Relaxed structures from a DFT study of these cases:
- MoO2Cl2 adsorbed on hydroxylated wurtzite ZnO(0001), with 5.6 bridging OH per nm²
- the reaction MoO2Cl2 → MoO2Cl* + Cl* on hydroxylated wurtzite ZnO(0001), with 5.6 bridging OH per nm²

They can include metastable forms and reference structures, such as a clean host or a free molecule. Learned potentials proposed many of the starting structures, and made any amorphous part.

A slab (Cl2H12MoO56Zn48), relaxed in r2SCAN+rVV10 with the first 54 atoms held:
119
Lattice="11.174 0 0 -5.587 9.677 0 0 0 30" pbc="T T F"
H 0.863 1.576 6
H 6.45 1.576 6
H 0.863 4.802 6
H 6.45 4.801 6
H 0.863 8.027 6
H 6.45 8.027 6
O 0.86 1.577 6.964
O 6.447 1.577 6.964
O 3.672 3.197 6.997
O 9.259 3.197 6.997
O 0.86 4.803 6.964
O 6.447 4.803 6.964
O -1.915 6.423 6.997
O 3.672 6.423 6.997
O 0.86 8.028 6.964
O 6.447 8.029 6.964
O -1.915 9.648 6.997
O 3.672 9.649 6.997
Zn 4.475 1.585 7.592
Zn 10.062 1.585 7.592
Zn 1.898 3.19 7.625
Zn 7.486 3.19 7.625
Zn -1.112 4.81 7.592
Zn 4.475 4.81 7.592
Zn -3.689 6.416 7.625
Zn 1.899 6.416 7.625
Zn -1.112 8.036 7.592
Zn 4.475 8.036 7.592
Zn -3.689 9.642 7.625
Zn 1.898 9.642 7.625
O 4.606 1.587 9.586
O 10.193 1.587 9.586
O 1.751 3.179 9.559
O 7.339 3.179 9.559
O -0.981 4.812 9.586
O 4.606 4.812 9.586
O 1.752 6.405 9.559
O 7.339 6.405 9.559
O -0.981 8.038 9.586
O 4.606 8.038 9.586
O -3.836 9.63 9.559
O 1.751 9.63 9.559
Zn 3.638 3.2 10.166
Zn 9.225 3.2 10.166
Zn -1.949 6.425 10.166
Zn 3.638 6.425 10.166
Zn -1.949 9.651 10.166
Zn 3.638 9.651 10.166
Zn 0.864 1.565 10.272
Zn 6.451 1.565 10.272
Zn 0.864 4.791 10.272
Zn 6.451 4.79 10.272
Zn 0.864 8.016 10.272
Zn 6.451 8.016 10.272
O 3.591 3.193 12.109
O 9.198 3.257 12.148
O 3.612 6.443 12.125
O -1.974 9.627 12.149
O 3.59 9.664 12.135
O 0.881 1.516 12.22
O 6.446 1.569 12.219
O 0.891 4.804 12.247
O 6.419 4.769 12.196
O -1.943 6.397 12.161
O 6.453 8.008 12.227
O 0.887 8.06 12.226
Zn 4.544 1.6 12.745
Zn 10.135 1.611 12.667
Zn 4.523 4.805 12.738
Zn 4.541 8.053 12.739
Zn -0.982 4.81 12.837
Zn 7.366 6.359 12.817
Zn -1.004 8.029 12.754
Zn 1.795 3.146 12.879
Zn 7.352 3.181 12.901
Zn 1.806 6.451 12.904
Zn -3.778 9.591 12.922
Zn 1.786 9.671 12.958
O 10.13 1.702 14.593
O 4.442 1.643 14.66
O 4.444 4.832 14.651
O -0.996 7.992 14.709
O 4.532 8.122 14.687
O 1.731 3.038 14.837
O 7.355 6.274 14.775
O 7.345 3.2 14.854
O -0.884 4.837 14.87
O 1.816 6.53 14.876
O 7.412 0.069 14.954
O -3.777 9.482 14.966
Zn 9.32 0.085 15.34
Zn 9.209 3.26 15.307
Zn -1.965 6.42 15.271
Zn 0.747 1.438 15.363
Zn 1.016 4.806 15.424
Zn 3.707 6.459 15.431
Zn 6.349 7.848 15.396
Zn -1.848 9.65 15.377
Zn 3.647 3.247 15.519
Zn 6.228 4.764 15.542
Zn 6.223 1.649 15.613
Zn 0.796 8.161 15.561
O 5.253 0.106 16.704
O 5.422 3.246 16.711
O 5.389 6.534 16.666
O 10.688 0.634 16.849
H 9.987 1.991 17.333
O 9.455 2.849 17.308
Cl 2.38 4.486 17.34
O -2.127 6.671 17.274
O 0.647 7.195 17.399
H 10.99 0.041 17.544
H 5.34 6.514 17.625
H 5.158 0.11 17.662
H 5.306 3.289 17.664
H -1.324 3.474 17.931
Mo -0.775 6.931 18.366
O -1.067 8.309 19.314
Cl -0.546 5.061 19.663
